Relaxed structures from a DFT study of CF adsorbed on Ir(111), with a quarter layer of O in fcc hollows (2×2)

They can include metastable forms and reference structures, such as a clean host or a free molecule. Learned potentials proposed many of the starting structures, and made any amorphous part.

A slab (CFIr64O4), relaxed in r2SCAN+rVV10 with the first 32 atoms held:
70
Lattice="10.8437 0 0 -5.4218 9.3909 0 0 0 25" pbc="T T F"
Ir 0 1.565 5
Ir 2.711 1.565 5
Ir 5.422 1.565 5
Ir 8.133 1.565 5
Ir -1.355 3.913 5
Ir 1.355 3.913 5
Ir 4.066 3.913 5
Ir 6.777 3.913 5
Ir -2.711 6.261 5
Ir 0 6.261 5
Ir 2.711 6.261 5
Ir 5.422 6.261 5
Ir -4.066 8.608 5
Ir -1.355 8.608 5
Ir 1.355 8.608 5
Ir 4.066 8.608 5
Ir 1.355 0.783 7.213
Ir 4.066 0.783 7.213
Ir 6.777 0.783 7.213
Ir 9.488 0.783 7.213
Ir 0 3.13 7.213
Ir 2.711 3.13 7.213
Ir 5.422 3.13 7.213
Ir 8.133 3.13 7.213
Ir -1.355 5.478 7.213
Ir 1.355 5.478 7.213
Ir 4.066 5.478 7.213
Ir 6.777 5.478 7.213
Ir -2.711 7.826 7.213
Ir 0 7.826 7.213
Ir 2.711 7.826 7.213
Ir 5.422 7.826 7.213
Ir 0.003 0.003 9.379
Ir 8.135 0.002 9.387
Ir 1.356 2.333 9.399
Ir 4.076 2.348 9.384
Ir 6.785 2.349 9.407
Ir -1.352 2.358 9.399
Ir -2.699 4.692 9.384
Ir -0.005 4.686 9.39
Ir 2.714 4.691 9.381
Ir 5.428 4.689 9.386
Ir -4.058 7.041 9.375
Ir -1.355 7.039 9.423
Ir 1.336 7.039 9.423
Ir 4.079 7.052 9.4
Ir -2.706 9.389 9.381
Ir 0.007 9.388 9.384
Ir 1.396 3.885 11.536
Ir 0.042 1.576 11.624
Ir 2.673 1.583 11.632
Ir 5.471 1.594 11.635
Ir 8.084 1.604 11.641
Ir 4.033 3.939 11.558
Ir 6.776 3.86 11.634
Ir -2.721 6.315 11.593
Ir 0.022 6.267 11.606
Ir 2.733 6.274 11.551
Ir 5.375 6.292 11.634
Ir -4.065 8.614 11.559
Ir -1.361 8.579 11.627
Ir 1.362 8.581 11.564
Ir 4.08 8.562 11.632
Ir -1.318 3.941 11.685
O 4.081 0.796 12.87
O 9.475 0.781 12.864
O 6.761 5.47 12.868
C -0.953 4.599 13.494
O -0.331 5.662 13.683
F -1.326 3.96 14.589

A slab (CFIr64O4), relaxed in r2SCAN+rVV10 with the first 32 atoms held:
70
Lattice="10.8437 0 0 -5.4218 9.3909 0 0 0 25" pbc="T T F"
Ir 0 1.565 5
Ir 2.711 1.565 5
Ir 5.422 1.565 5
Ir 8.133 1.565 5
Ir -1.355 3.913 5
Ir 1.355 3.913 5
Ir 4.066 3.913 5
Ir 6.777 3.913 5
Ir -2.711 6.261 5
Ir 0 6.261 5
Ir 2.711 6.261 5
Ir 5.422 6.261 5
Ir -4.066 8.608 5
Ir -1.355 8.608 5
Ir 1.355 8.608 5
Ir 4.066 8.608 5
Ir 1.355 0.783 7.213
Ir 4.066 0.783 7.213
Ir 6.777 0.783 7.213
Ir 9.488 0.783 7.213
Ir 0 3.13 7.213
Ir 2.711 3.13 7.213
Ir 5.422 3.13 7.213
Ir 8.133 3.13 7.213
Ir -1.355 5.478 7.213
Ir 1.355 5.478 7.213
Ir 4.066 5.478 7.213
Ir 6.777 5.478 7.213
Ir -2.711 7.826 7.213
Ir 0 7.826 7.213
Ir 2.711 7.826 7.213
Ir 5.422 7.826 7.213
Ir 0.013 -0.001 9.382
Ir 2.711 0.014 9.4
Ir 5.426 0.017 9.406
Ir -1.349 2.347 9.379
Ir 4.07 2.341 9.428
Ir 6.775 2.346 9.427
Ir 1.355 2.35 9.414
Ir -2.706 4.689 9.371
Ir 0.009 4.69 9.378
Ir 2.72 4.683 9.379
Ir 5.42 4.686 9.385
Ir -4.059 7.049 9.384
Ir -1.352 7.038 9.403
Ir 1.361 7.044 9.379
Ir 4.072 7.041 9.401
Ir 2.71 9.387 9.384
Ir -1.355 8.561 11.545
Ir 0.012 1.595 11.611
Ir 5.452 1.568 11.598
Ir 8.123 1.583 11.614
Ir -1.356 3.916 11.562
Ir 1.333 3.886 11.612
Ir 4.071 3.912 11.558
Ir 6.797 3.89 11.609
Ir -2.664 6.269 11.629
Ir -0.043 6.281 11.631
Ir 2.765 6.293 11.632
Ir 5.369 6.293 11.637
Ir -4.043 8.609 11.556
Ir 1.334 8.612 11.558
Ir 4.066 8.551 11.634
Ir 2.71 1.554 11.757
O 9.484 0.757 12.875
O 1.37 5.5 12.862
O 6.769 5.49 12.865
C 2.705 1.534 13.606
F 5.48 1.556 13.557
O 2.668 1.525 14.747

A slab (CFIr64O4), relaxed in r2SCAN+rVV10 with the first 32 atoms held:
70
Lattice="10.8437 0 0 -5.4218 9.3909 0 0 0 25" pbc="T T F"
Ir 0 1.565 5
Ir 2.711 1.565 5
Ir 5.422 1.565 5
Ir 8.133 1.565 5
Ir -1.355 3.913 5
Ir 1.355 3.913 5
Ir 4.066 3.913 5
Ir 6.777 3.913 5
Ir -2.711 6.261 5
Ir 0 6.261 5
Ir 2.711 6.261 5
Ir 5.422 6.261 5
Ir -4.066 8.608 5
Ir -1.355 8.608 5
Ir 1.355 8.608 5
Ir 4.066 8.608 5
Ir 1.355 0.783 7.213
Ir 4.066 0.783 7.213
Ir 6.777 0.783 7.213
Ir 9.488 0.783 7.213
Ir 0 3.13 7.213
Ir 2.711 3.13 7.213
Ir 5.422 3.13 7.213
Ir 8.133 3.13 7.213
Ir -1.355 5.478 7.213
Ir 1.355 5.478 7.213
Ir 4.066 5.478 7.213
Ir 6.777 5.478 7.213
Ir -2.711 7.826 7.213
Ir 0 7.826 7.213
Ir 2.711 7.826 7.213
Ir 5.422 7.826 7.213
Ir 0.007 0.001 9.376
Ir 8.136 0.001 9.38
Ir 1.351 2.337 9.399
Ir 4.072 2.349 9.381
Ir 6.785 2.348 9.401
Ir -1.351 2.355 9.39
Ir -2.699 4.689 9.39
Ir -0.014 4.697 9.425
Ir 2.707 4.69 9.383
Ir 5.428 4.688 9.383
Ir -4.053 7.039 9.382
Ir -1.348 7.032 9.432
Ir 1.342 7.039 9.409
Ir 4.081 7.051 9.398
Ir -2.706 9.386 9.377
Ir 0.005 9.387 9.379
Ir 1.383 3.886 11.546
Ir 2.739 6.271 11.543
Ir 0.049 1.561 11.62
Ir 2.673 1.585 11.632
Ir 5.459 1.588 11.63
Ir 8.07 1.586 11.63
Ir 4.027 3.937 11.557
Ir 6.754 3.855 11.629
Ir -2.71 6.304 11.614
Ir 0.017 6.277 11.594
Ir 5.372 6.293 11.633
Ir -4.064 8.612 11.557
Ir -1.365 8.589 11.612
Ir 1.365 8.59 11.552
Ir 4.079 8.56 11.627
Ir -1.337 3.921 11.748
O 4.077 0.792 12.873
O 9.47 0.778 12.858
O 6.754 5.467 12.864
C -1.379 3.899 13.596
F 0.061 6.313 13.552
O -1.418 3.86 14.736

A slab (CFIr64O4), relaxed in r2SCAN+rVV10 with the first 32 atoms held:
70
Lattice="10.8437 0 0 -5.4218 9.3909 0 0 0 25" pbc="T T F"
Ir 0 1.565 5
Ir 2.711 1.565 5
Ir 5.422 1.565 5
Ir 8.133 1.565 5
Ir -1.355 3.913 5
Ir 1.355 3.913 5
Ir 4.066 3.913 5
Ir 6.777 3.913 5
Ir -2.711 6.261 5
Ir 0 6.261 5
Ir 2.711 6.261 5
Ir 5.422 6.261 5
Ir -4.066 8.608 5
Ir -1.355 8.608 5
Ir 1.355 8.608 5
Ir 4.066 8.608 5
Ir 1.355 0.783 7.213
Ir 4.066 0.783 7.213
Ir 6.777 0.783 7.213
Ir 9.488 0.783 7.213
Ir 0 3.13 7.213
Ir 2.711 3.13 7.213
Ir 5.422 3.13 7.213
Ir 8.133 3.13 7.213
Ir -1.355 5.478 7.213
Ir 1.355 5.478 7.213
Ir 4.066 5.478 7.213
Ir 6.777 5.478 7.213
Ir -2.711 7.826 7.213
Ir 0 7.826 7.213
Ir 2.711 7.826 7.213
Ir 5.422 7.826 7.213
Ir 0.008 0.002 9.374
Ir 2.712 0.004 9.379
Ir -1.346 2.348 9.381
Ir 1.359 2.345 9.415
Ir 4.068 2.35 9.382
Ir 6.782 2.346 9.396
Ir -2.697 4.69 9.38
Ir 0.013 4.683 9.396
Ir 2.706 4.683 9.39
Ir 5.419 4.691 9.382
Ir -4.062 7.041 9.378
Ir -1.357 7.044 9.402
Ir 4.073 7.045 9.4
Ir 1.359 7.054 9.411
Ir 0.015 9.383 9.404
Ir 2.703 9.384 9.408
Ir -0.036 6.272 11.542
Ir 2.748 6.267 11.542
Ir 0.031 1.556 11.611
Ir 2.674 1.564 11.619
Ir 5.472 1.618 11.631
Ir 8.079 1.615 11.629
Ir -1.338 3.927 11.558
Ir 4.047 3.933 11.557
Ir 6.776 3.856 11.629
Ir -2.668 6.292 11.63
Ir 5.381 6.293 11.634
Ir -4.064 8.603 11.562
Ir -1.377 8.553 11.623
Ir 1.362 8.578 11.61
Ir 4.096 8.562 11.622
Ir 1.354 3.928 11.776
O 4.098 0.78 12.848
O 6.779 5.468 12.85
O 9.454 0.783 12.857
F 1.344 8.62 13.549
C 1.353 3.984 13.617
O 1.352 4.005 14.761

A slab (Ir64O4), relaxed in r2SCAN+rVV10 with the first 32 atoms held:
68
Lattice="10.8437 0 0 -5.4218 9.3909 0 0 0 25" pbc="T T F"
Ir 0 1.565 5
Ir 2.711 1.565 5
Ir 5.422 1.565 5
Ir 8.133 1.565 5
Ir -1.355 3.913 5
Ir 1.355 3.913 5
Ir 4.066 3.913 5
Ir 6.777 3.913 5
Ir -2.711 6.261 5
Ir 0 6.261 5
Ir 2.711 6.261 5
Ir 5.422 6.261 5
Ir -4.066 8.608 5
Ir -1.355 8.608 5
Ir 1.355 8.608 5
Ir 4.066 8.608 5
Ir 1.355 0.783 7.213
Ir 4.066 0.783 7.213
Ir 6.777 0.783 7.213
Ir 9.488 0.783 7.213
Ir 0 3.13 7.213
Ir 2.711 3.13 7.213
Ir 5.422 3.13 7.213
Ir 8.133 3.13 7.213
Ir -1.355 5.478 7.213
Ir 1.355 5.478 7.213
Ir 4.066 5.478 7.213
Ir 6.777 5.478 7.213
Ir -2.711 7.826 7.213
Ir 0 7.826 7.213
Ir 2.711 7.826 7.213
Ir 5.422 7.826 7.213
Ir 1.357 2.333 9.405
Ir 4.072 2.349 9.382
Ir 6.783 2.346 9.402
Ir -1.353 2.362 9.408
Ir -2.706 4.688 9.374
Ir 0 4.689 9.375
Ir 2.72 4.689 9.379
Ir 5.425 4.688 9.382
Ir -4.048 7.032 9.41
Ir -1.364 7.048 9.412
Ir 1.342 7.04 9.401
Ir 4.083 7.051 9.4
Ir -5.415 9.387 9.379
Ir -2.708 9.389 9.381
Ir 0.007 9.39 9.38
Ir 2.717 9.389 9.38
Ir 2.715 6.274 11.55
Ir 0.045 1.589 11.622
Ir 2.671 1.586 11.638
Ir 5.473 1.588 11.634
Ir 8.081 1.607 11.63
Ir 6.747 3.837 11.635
Ir -1.324 3.929 11.618
Ir 1.395 3.88 11.552
Ir 4.029 3.94 11.559
Ir 0.048 6.267 11.613
Ir 5.356 6.296 11.629
Ir -4.062 8.611 11.566
Ir -1.347 8.624 11.615
Ir 1.358 8.563 11.556
Ir 4.079 8.563 11.629
Ir -2.68 6.338 11.69
O 6.717 5.435 12.85
O 4.082 0.814 12.887
O 9.476 0.786 12.857
O -1.27 5.465 12.927

A slab (CFIr64O4), relaxed in rev-vdW-DF2 with the first 32 atoms held:
70
Lattice="10.9141 0 0 -5.4571 9.4519 0 0 0 25.1625" pbc="T T F"
Ir 0 1.575 5.032
Ir 2.729 1.575 5.032
Ir 5.457 1.575 5.032
Ir 8.186 1.575 5.032
Ir -1.364 3.938 5.032
Ir 1.364 3.938 5.032
Ir 4.092 3.938 5.032
Ir 6.821 3.938 5.032
Ir -2.729 6.302 5.032
Ir 0 6.302 5.032
Ir 2.729 6.302 5.032
Ir 5.457 6.302 5.032
Ir -4.092 8.664 5.032
Ir -1.364 8.664 5.032
Ir 1.364 8.664 5.032
Ir 4.092 8.664 5.032
Ir 1.364 0.788 7.26
Ir 4.092 0.788 7.26
Ir 6.821 0.788 7.26
Ir 9.55 0.788 7.26
Ir 0 3.15 7.26
Ir 2.729 3.15 7.26
Ir 5.457 3.15 7.26
Ir 8.186 3.15 7.26
Ir -1.364 5.514 7.26
Ir 1.364 5.514 7.26
Ir 4.092 5.514 7.26
Ir 6.821 5.514 7.26
Ir -2.729 7.877 7.26
Ir 0 7.877 7.26
Ir 2.729 7.877 7.26
Ir 5.457 7.877 7.26
Ir 0.002 0.004 9.441
Ir 8.187 0.003 9.448
Ir 4.101 2.363 9.446
Ir -2.717 4.723 9.447
Ir 2.731 4.723 9.44
Ir 5.463 4.721 9.447
Ir -4.086 7.087 9.437
Ir -2.724 9.451 9.443
Ir 0.006 9.45 9.446
Ir 1.365 2.348 9.463
Ir -1.361 2.375 9.461
Ir 6.829 2.364 9.473
Ir -0.005 4.717 9.452
Ir -1.365 7.086 9.487
Ir 1.345 7.084 9.481
Ir 4.105 7.099 9.464
Ir 1.406 3.912 11.612
Ir 4.059 3.965 11.632
Ir 2.749 6.314 11.627
Ir 1.371 8.637 11.638
Ir -4.092 8.67 11.633
Ir 0.041 1.585 11.697
Ir 2.694 1.592 11.705
Ir 5.504 1.603 11.707
Ir 8.141 1.612 11.713
Ir 6.819 3.889 11.707
Ir 0.023 6.309 11.68
Ir 5.413 6.331 11.706
Ir -2.741 6.355 11.666
Ir -1.369 8.638 11.699
Ir 4.105 8.621 11.704
Ir -1.326 3.967 11.756
O 4.109 0.801 12.96
O 9.537 0.787 12.953
O 6.805 5.505 12.957
C -0.955 4.623 13.579
O -0.332 5.692 13.774
F -1.327 3.971 14.682

A slab (CFIr64O4), relaxed in vdW-DF2 with the first 32 atoms held:
70
Lattice="11.2731 0 0 -5.6365 9.7628 0 0 0 25.99" pbc="T T F"
Ir 0 1.627 5.198
Ir 2.818 1.627 5.198
Ir 5.637 1.627 5.198
Ir 8.455 1.627 5.198
Ir -1.409 4.068 5.198
Ir 1.409 4.068 5.198
Ir 4.227 4.068 5.198
Ir 7.045 4.068 5.198
Ir -2.818 6.509 5.198
Ir 0 6.509 5.198
Ir 2.818 6.509 5.198
Ir 5.637 6.509 5.198
Ir -4.227 8.949 5.198
Ir -1.409 8.949 5.198
Ir 1.409 8.949 5.198
Ir 4.227 8.949 5.198
Ir 1.409 0.814 7.499
Ir 4.227 0.814 7.499
Ir 7.045 0.814 7.499
Ir 9.864 0.814 7.499
Ir 0 3.254 7.499
Ir 2.818 3.254 7.499
Ir 5.637 3.254 7.499
Ir 8.455 3.254 7.499
Ir -1.409 5.695 7.499
Ir 1.409 5.695 7.499
Ir 4.227 5.695 7.499
Ir 7.045 5.695 7.499
Ir -2.818 8.136 7.499
Ir 0 8.136 7.499
Ir 2.818 8.136 7.499
Ir 5.637 8.136 7.499
Ir 0.001 0.005 9.747
Ir 2.821 0.001 9.746
Ir 5.644 0.001 9.745
Ir 8.457 0.009 9.75
Ir 4.237 2.439 9.746
Ir -2.808 4.878 9.748
Ir 2.823 4.878 9.736
Ir 5.645 4.878 9.748
Ir -4.22 7.321 9.741
Ir 1.404 2.423 9.764
Ir 7.053 2.446 9.78
Ir -1.409 2.455 9.768
Ir -0.013 4.87 9.751
Ir -1.419 7.322 9.779
Ir 1.383 7.319 9.783
Ir 4.243 7.338 9.767
Ir 1.455 4.042 11.983
Ir 4.186 4.1 12.002
Ir 0.02 6.525 12.047
Ir 2.833 6.519 12.004
Ir 1.416 8.916 12.012
Ir -4.229 8.958 12.006
Ir 0.091 1.673 12.101
Ir 2.732 1.679 12.113
Ir 5.724 1.682 12.117
Ir 8.363 1.693 12.118
Ir 7.046 3.974 12.117
Ir -2.783 6.596 12.063
Ir 5.533 6.564 12.117
Ir 4.231 8.845 12.113
Ir -1.412 8.859 12.107
Ir -1.356 4.101 12.167
O 4.242 0.824 13.268
O 9.848 0.815 13.258
O 7.029 5.689 13.269
C -1.025 4.712 14.063
O -0.422 5.751 14.345
F -1.47 3.957 15.123

A slab (CFIr64O4), relaxed in RPBE with the first 32 atoms held:
70
Lattice="10.9911 0 0 -5.4956 9.5186 0 0 0 25.34" pbc="T T F"
Ir 0 1.586 5.068
Ir 2.748 1.586 5.068
Ir 5.496 1.586 5.068
Ir 8.244 1.586 5.068
Ir -1.373 3.966 5.068
Ir 1.373 3.966 5.068
Ir 4.121 3.966 5.068
Ir 6.869 3.966 5.068
Ir -2.748 6.346 5.068
Ir 0 6.346 5.068
Ir 2.748 6.346 5.068
Ir 5.496 6.346 5.068
Ir -4.121 8.725 5.068
Ir -1.373 8.725 5.068
Ir 1.373 8.725 5.068
Ir 4.121 8.725 5.068
Ir 1.373 0.794 7.311
Ir 4.121 0.794 7.311
Ir 6.869 0.794 7.311
Ir 9.617 0.794 7.311
Ir 0 3.173 7.311
Ir 2.748 3.173 7.311
Ir 5.496 3.173 7.311
Ir 8.244 3.173 7.311
Ir -1.373 5.553 7.311
Ir 1.373 5.553 7.311
Ir 4.121 5.553 7.311
Ir 6.869 5.553 7.311
Ir -2.748 7.932 7.311
Ir 0 7.932 7.311
Ir 2.748 7.932 7.311
Ir 5.496 7.932 7.311
Ir 0.002 0.004 9.504
Ir 8.245 0.004 9.511
Ir -1.371 2.394 9.525
Ir 1.374 2.363 9.528
Ir 4.131 2.38 9.508
Ir 6.878 2.381 9.539
Ir -0.006 4.75 9.517
Ir -2.736 4.755 9.511
Ir 2.75 4.756 9.504
Ir 5.502 4.753 9.51
Ir -4.114 7.137 9.5
Ir 1.353 7.134 9.547
Ir 4.136 7.149 9.527
Ir -2.743 9.517 9.505
Ir 0.007 9.517 9.508
Ir -1.376 7.135 9.553
Ir 1.419 3.937 11.688
Ir 4.086 3.994 11.708
Ir -2.765 6.399 11.745
Ir 2.77 6.36 11.703
Ir -4.121 8.732 11.708
Ir 1.382 8.697 11.714
Ir 0.04 1.594 11.777
Ir 2.715 1.602 11.786
Ir 5.542 1.614 11.789
Ir 8.199 1.624 11.795
Ir 6.869 3.917 11.789
Ir 0.022 6.355 11.76
Ir 5.45 6.377 11.787
Ir -1.379 8.702 11.778
Ir 4.135 8.682 11.785
Ir -1.328 3.999 11.858
O 9.604 0.789 13.046
O 6.846 5.546 13.05
O 4.139 0.807 13.054
C -0.951 4.648 13.694
O -0.333 5.718 13.909
F -1.324 3.973 14.799

A slab (CFIr64O4), relaxed in rev-vdW-DF2 with the first 32 atoms held:
70
Lattice="10.9141 0 0 -5.4571 9.4519 0 0 0 25.1625" pbc="T T F"
Ir 0 1.575 5.032
Ir 2.729 1.575 5.032
Ir 5.457 1.575 5.032
Ir 8.186 1.575 5.032
Ir -1.364 3.938 5.032
Ir 1.364 3.938 5.032
Ir 4.092 3.938 5.032
Ir 6.821 3.938 5.032
Ir -2.729 6.302 5.032
Ir 0 6.302 5.032
Ir 2.729 6.302 5.032
Ir 5.457 6.302 5.032
Ir -4.092 8.664 5.032
Ir -1.364 8.664 5.032
Ir 1.364 8.664 5.032
Ir 4.092 8.664 5.032
Ir 1.364 0.788 7.26
Ir 4.092 0.788 7.26
Ir 6.821 0.788 7.26
Ir 9.55 0.788 7.26
Ir 0 3.15 7.26
Ir 2.729 3.15 7.26
Ir 5.457 3.15 7.26
Ir 8.186 3.15 7.26
Ir -1.364 5.514 7.26
Ir 1.364 5.514 7.26
Ir 4.092 5.514 7.26
Ir 6.821 5.514 7.26
Ir -2.729 7.877 7.26
Ir 0 7.877 7.26
Ir 2.729 7.877 7.26
Ir 5.457 7.877 7.26
Ir 0.006 0.001 9.437
Ir 8.189 0.001 9.441
Ir 4.098 2.363 9.443
Ir 2.725 4.721 9.442
Ir 5.464 4.72 9.444
Ir -4.08 7.085 9.443
Ir -2.723 9.448 9.439
Ir 0.005 9.448 9.44
Ir -1.359 2.371 9.452
Ir 1.361 2.351 9.463
Ir 6.829 2.364 9.466
Ir -2.716 4.72 9.452
Ir -0.014 4.729 9.488
Ir -1.357 7.079 9.498
Ir 1.35 7.083 9.469
Ir 4.108 7.097 9.461
Ir 1.395 3.912 11.622
Ir 4.055 3.962 11.632
Ir 2.757 6.309 11.619
Ir 1.375 8.647 11.625
Ir -4.09 8.668 11.631
Ir 0.048 1.569 11.693
Ir 2.695 1.593 11.704
Ir 5.492 1.597 11.703
Ir 8.127 1.593 11.702
Ir 6.799 3.885 11.701
Ir -2.732 6.343 11.686
Ir 0.019 6.319 11.672
Ir 5.412 6.331 11.705
Ir -1.374 8.649 11.684
Ir 4.106 8.618 11.7
Ir -1.345 3.946 11.814
O 9.532 0.783 12.948
O 4.105 0.798 12.963
O 6.798 5.501 12.955
F 0.069 6.362 13.644
C -1.377 3.914 13.675
O -1.405 3.871 14.823

A slab (CFIr64O4), relaxed in vdW-DF2 with the first 32 atoms held:
70
Lattice="11.2731 0 0 -5.6365 9.7628 0 0 0 25.99" pbc="T T F"
Ir 0 1.627 5.198
Ir 2.818 1.627 5.198
Ir 5.637 1.627 5.198
Ir 8.455 1.627 5.198
Ir -1.409 4.068 5.198
Ir 1.409 4.068 5.198
Ir 4.227 4.068 5.198
Ir 7.045 4.068 5.198
Ir -2.818 6.509 5.198
Ir 0 6.509 5.198
Ir 2.818 6.509 5.198
Ir 5.637 6.509 5.198
Ir -4.227 8.949 5.198
Ir -1.409 8.949 5.198
Ir 1.409 8.949 5.198
Ir 4.227 8.949 5.198
Ir 1.409 0.814 7.499
Ir 4.227 0.814 7.499
Ir 7.045 0.814 7.499
Ir 9.864 0.814 7.499
Ir 0 3.254 7.499
Ir 2.818 3.254 7.499
Ir 5.637 3.254 7.499
Ir 8.455 3.254 7.499
Ir -1.409 5.695 7.499
Ir 1.409 5.695 7.499
Ir 4.227 5.695 7.499
Ir 7.045 5.695 7.499
Ir -2.818 8.136 7.499
Ir 0 8.136 7.499
Ir 2.818 8.136 7.499
Ir 5.637 8.136 7.499
Ir 0.007 0.002 9.742
Ir 8.458 0.005 9.743
Ir 4.232 2.439 9.742
Ir 2.814 4.875 9.737
Ir 5.646 4.876 9.745
Ir -4.21 7.316 9.748
Ir -2.812 9.756 9.74
Ir 0.006 9.759 9.738
Ir 1.4 2.426 9.765
Ir 7.053 2.444 9.773
Ir -1.406 2.451 9.759
Ir -2.806 4.875 9.756
Ir -0.024 4.884 9.797
Ir -1.401 7.309 9.801
Ir 1.389 7.315 9.77
Ir 4.245 7.335 9.764
Ir 1.442 4.038 11.996
Ir 4.18 4.096 12.001
Ir 2.846 6.513 11.992
Ir 1.423 8.929 11.996
Ir -4.229 8.954 12.003
Ir 0.097 1.652 12.095
Ir 2.739 1.679 12.114
Ir 5.701 1.668 12.11
Ir 8.341 1.674 12.107
Ir 7.017 3.963 12.109
Ir 0.016 6.532 12.054
Ir -2.772 6.587 12.09
Ir 5.53 6.563 12.116
Ir 4.232 8.841 12.106
Ir -1.423 8.885 12.087
Ir -1.382 4.076 12.254
O 9.838 0.808 13.249
O 4.234 0.821 13.291
O 7.022 5.684 13.261
C -1.411 4.061 14.141
F 0.1 6.565 14.076
O -1.437 4.028 15.291

A slab (CFIr64O4), relaxed in RPBE with the first 32 atoms held:
70
Lattice="10.9911 0 0 -5.4956 9.5186 0 0 0 25.34" pbc="T T F"
Ir 0 1.586 5.068
Ir 2.748 1.586 5.068
Ir 5.496 1.586 5.068
Ir 8.244 1.586 5.068
Ir -1.373 3.966 5.068
Ir 1.373 3.966 5.068
Ir 4.121 3.966 5.068
Ir 6.869 3.966 5.068
Ir -2.748 6.346 5.068
Ir 0 6.346 5.068
Ir 2.748 6.346 5.068
Ir 5.496 6.346 5.068
Ir -4.121 8.725 5.068
Ir -1.373 8.725 5.068
Ir 1.373 8.725 5.068
Ir 4.121 8.725 5.068
Ir 1.373 0.794 7.311
Ir 4.121 0.794 7.311
Ir 6.869 0.794 7.311
Ir 9.617 0.794 7.311
Ir 0 3.173 7.311
Ir 2.748 3.173 7.311
Ir 5.496 3.173 7.311
Ir 8.244 3.173 7.311
Ir -1.373 5.553 7.311
Ir 1.373 5.553 7.311
Ir 4.121 5.553 7.311
Ir 6.869 5.553 7.311
Ir -2.748 7.932 7.311
Ir 0 7.932 7.311
Ir 2.748 7.932 7.311
Ir 5.496 7.932 7.311
Ir 0.006 0.002 9.499
Ir 8.247 0.002 9.503
Ir -1.369 2.39 9.516
Ir 1.37 2.368 9.528
Ir 4.128 2.381 9.505
Ir 6.879 2.381 9.533
Ir -2.734 4.752 9.517
Ir 2.743 4.754 9.506
Ir 5.503 4.752 9.507
Ir -4.107 7.134 9.507
Ir 1.358 7.132 9.534
Ir 4.139 7.146 9.524
Ir -2.742 9.514 9.502
Ir 0.005 9.515 9.502
Ir -0.016 4.763 9.558
Ir -1.366 7.127 9.568
Ir 1.405 3.936 11.699
Ir 4.081 3.992 11.707
Ir 2.781 6.355 11.694
Ir -4.118 8.729 11.705
Ir 1.387 8.709 11.698
Ir 0.048 1.578 11.773
Ir 2.715 1.604 11.786
Ir 5.531 1.608 11.784
Ir 8.186 1.604 11.784
Ir 6.847 3.913 11.783
Ir -2.754 6.386 11.766
Ir 0.021 6.367 11.761
Ir 5.449 6.376 11.787
Ir -1.386 8.715 11.761
Ir 4.136 8.677 11.779
Ir -1.351 3.973 11.93
O 9.6 0.778 13.039
O 6.84 5.542 13.048
O 4.135 0.805 13.057
F 0.102 6.445 13.748
C -1.384 3.934 13.791
O -1.414 3.888 14.946

A slab (Ir64O4), relaxed in vdW-DF2 with the first 32 atoms held:
68
Lattice="11.2731 0 0 -5.6365 9.7628 0 0 0 25.99" pbc="T T F"
Ir 0 1.627 5.198
Ir 2.818 1.627 5.198
Ir 5.637 1.627 5.198
Ir 8.455 1.627 5.198
Ir -1.409 4.068 5.198
Ir 1.409 4.068 5.198
Ir 4.227 4.068 5.198
Ir 7.045 4.068 5.198
Ir -2.818 6.509 5.198
Ir 0 6.509 5.198
Ir 2.818 6.509 5.198
Ir 5.637 6.509 5.198
Ir -4.227 8.949 5.198
Ir -1.409 8.949 5.198
Ir 1.409 8.949 5.198
Ir 4.227 8.949 5.198
Ir 1.409 0.814 7.499
Ir 4.227 0.814 7.499
Ir 7.045 0.814 7.499
Ir 9.864 0.814 7.499
Ir 0 3.254 7.499
Ir 2.818 3.254 7.499
Ir 5.637 3.254 7.499
Ir 8.455 3.254 7.499
Ir -1.409 5.695 7.499
Ir 1.409 5.695 7.499
Ir 4.227 5.695 7.499
Ir 7.045 5.695 7.499
Ir -2.818 8.136 7.499
Ir 0 8.136 7.499
Ir 2.818 8.136 7.499
Ir 5.637 8.136 7.499
Ir 0.005 0 9.746
Ir 5.644 0 9.741
Ir 8.463 0.002 9.74
Ir 4.233 2.442 9.744
Ir -2.81 4.873 9.736
Ir -0.005 4.875 9.737
Ir 2.828 4.876 9.735
Ir 5.644 4.877 9.744
Ir -2.815 9.761 9.743
Ir 1.408 2.422 9.774
Ir 7.048 2.442 9.779
Ir -1.408 2.458 9.779
Ir -4.205 7.309 9.786
Ir -1.424 7.331 9.782
Ir 1.388 7.318 9.764
Ir 4.248 7.335 9.767
Ir 1.462 4.034 12.004
Ir 4.186 4.099 12
Ir 2.816 6.525 12.004
Ir 1.411 8.893 12.006
Ir -4.226 8.951 12.014
Ir 0.098 1.688 12.103
Ir 2.743 1.671 12.121
Ir 5.715 1.663 12.118
Ir 8.354 1.691 12.106
Ir 7.009 3.952 12.114
Ir -1.376 4.066 12.081
Ir 0.082 6.529 12.089
Ir 5.513 6.568 12.107
Ir -1.392 8.946 12.086
Ir 4.231 8.852 12.107
Ir -2.76 6.645 12.167
O 9.849 0.826 13.251
O 4.243 0.856 13.327
O 6.98 5.652 13.252
O -1.305 5.672 13.387
